Relaxed surfaces of GaTe3La4 (Pm-3m)

Miller indices refer to the conventional cell with roughly a = 6.4 Å. A slab's termination, or an adsorbate's site, needn't be the most stable one. Unless it was free, the lattice is the bulk crystal's, which may come from another functional.

A (100) slab (2 Ga, 8 La and 6 Te atoms), relaxed in RPBE with the first 8 atoms held:
16
Lattice="6.5062 0 0 0 6.5062 0 0 0 25.3993" pbc="T T F"
Te 3.253 3.253 6.351
Ga 0 0 6.71
La 3.253 0 6.68
La 0 3.253 6.68
La 0 0 9.823
Te 3.253 0 9.823
Te 0 3.253 9.823
La 3.253 3.253 9.823
Ga 0 0 12.995
Te 3.253 3.253 13.004
La 3.253 0 13.104
La 0 3.253 13.104
La 0 0 15.991
La 3.253 3.253 16.114
Te 3.253 0 16.546
Te 0 3.253 16.546

A (100) slab with N added as an adsorbate (2 Ga, 8 La, 1 N and 6 Te atoms), relaxed in RPBE with the first 8 atoms held:
17
Lattice="6.5062 0 0 0 6.5062 0 0 0 25.3993" pbc="T T F"
Te 3.253 0 6.346
Te 0 3.253 6.346
La 3.253 3.253 6.728
La 0 0 6.854
Ga 0 0 9.823
La 3.253 0 9.823
La 0 3.253 9.823
Te 3.253 3.253 9.823
La 0.005 6.501 12.973
La 3.304 3.202 13.067
Te 0.04 3.256 13.092
Te 3.25 6.466 13.092
Ga 6.281 0.226 16.17
La 0.141 3.556 16.349
La 2.95 6.365 16.349
Te 3.431 3.075 16.398
N 1.02 5.486 16.999

A (100) slab (2 Ga, 8 La and 6 Te atoms), relaxed in RPBE with the first 8 atoms held:
16
Lattice="6.5062 0 0 0 6.5062 0 0 0 25.3993" pbc="T T F"
Te 3.253 0 6.346
Te 0 3.253 6.346
La 3.253 3.253 6.728
La 0 0 6.854
Ga 0 0 9.823
La 3.253 0 9.823
La 0 3.253 9.823
Te 3.253 3.253 9.823
Te 0.004 3.249 13.035
La 0.004 6.502 13.049
Te 3.257 6.502 13.035
La 3.257 3.249 13.1
Ga 0.008 6.498 16.14
La 0.01 3.242 16.174
La 3.264 6.496 16.174
Te 3.263 3.243 16.568
